Relaxed crystal structures

Ga3PTe3 (Cm), relaxed in HSEsol:
{"group": "Cm", "cell": {"a": 13.401, "b": 4.026, "c": 7.061, "beta": 99.17}, "sites": [["Ga", "2a", 0, 0, 0], ["Ga", "2a", 0.2456, 0, 0.7579], ["Ga", "2a", 0.4988, 0, 0.5435], ["P", "2a", 0.0652, 0, 0.7076], ["Te", "2a", 0.3084, 0, 0.4399], ["Te", "2a", 0.5783, 0, 0.2145], ["Te", "2a", 0.8047, 0, 0.9896]]}

HgGa2Te4 (I-4), relaxed in HSEsol:
{"group": "I-4", "cell": {"a": 6.114, "c": 11.72}, "sites": [["Hg", "2a", 0, 0, 0], ["Ga", "2b", 0, 0, 0.5], ["Ga", "2c", 0, 0.5, 0.25], ["Te", "8g", 0.2764, 0.2509, 0.1387]]}

HgIn2Te4 (I-4), relaxed in HSEsol:
{"group": "I-4", "cell": {"a": 6.244, "c": 12.36}, "sites": [["Hg", "2a", 0, 0, 0], ["In", "2b", 0, 0, 0.5], ["In", "2c", 0, 0.5, 0.25], ["Te", "8g", 0.2766, 0.2276, 0.1379]]}

BaIn2Te4 (Cccm), relaxed in HSEsol:
{"group": "Cccm", "cell": {"a": 7.125, "b": 11.993, "c": 12.079}, "sites": [["Ba", "4a", 0, 0, 0.25], ["In", "8l", 0.002, 0.2626, 0], ["Te", "8k", 0.25, 0.25, 0.1787], ["Te", "8l", 0.7689, 0.0723, 0]]}

Cs2Te5 (Cmcm), relaxed in HSEsol:
{"group": "Cmcm", "cell": {"a": 9.388, "b": 12.165, "c": 10.036}, "sites": [["Cs", "4c", 0, 0.4331, 0.25], ["Cs", "4c", 0, 0.7869, 0.25], ["Te", "4c", 0, 0.111, 0.25], ["Te", "16h", 0.2279, 0.1083, 0.0387]]}

Cs2Te5 (Cmcm), relaxed in HSE06:
{"group": "Cmcm", "cell": {"a": 9.589, "b": 12.5, "c": 10.2}, "sites": [["Cs", "4c", 0, 0.43, 0.25], ["Cs", "4c", 0, 0.7872, 0.25], ["Te", "4c", 0, 0.1074, 0.25], ["Te", "16h", 0.2253, 0.1052, 0.0402]]}

Zn2GeTe4 (I-4), relaxed in HSEsol:
{"group": "I-4", "cell": {"a": 5.878, "c": 11.801}, "sites": [["Ge", "2a", 0, 0, 0], ["Zn", "2b", 0, 0, 0.5], ["Zn", "2c", 0, 0.5, 0.25], ["Te", "8g", 0.2651, 0.2239, 0.1347]]}

Zn2SiTe4 (I-4), relaxed in HSEsol:
{"group": "I-4", "cell": {"a": 5.833, "c": 11.771}, "sites": [["Si", "2a", 0, 0, 0], ["Zn", "2b", 0, 0, 0.5], ["Zn", "2c", 0, 0.5, 0.25], ["Te", "8g", 0.2591, 0.2187, 0.1319]]}

CdIn2Te4 (I-42m), relaxed in HSEsol:
{"group": "I-42m", "cell": {"a": 6.19, "c": 12.574}, "sites": [["Cd", "2a", 0, 0, 0], ["In", "4d", 0, 0.5, 0.25], ["Te", "8i", 0.2768, 0.2768, 0.1138]]}

HgIn2Te4 (I-42m), relaxed in HSEsol:
{"group": "I-42m", "cell": {"a": 6.17, "c": 12.587}, "sites": [["Hg", "2a", 0, 0, 0], ["In", "4d", 0, 0.5, 0.25], ["Te", "8i", 0.2782, 0.2782, 0.1133]]}
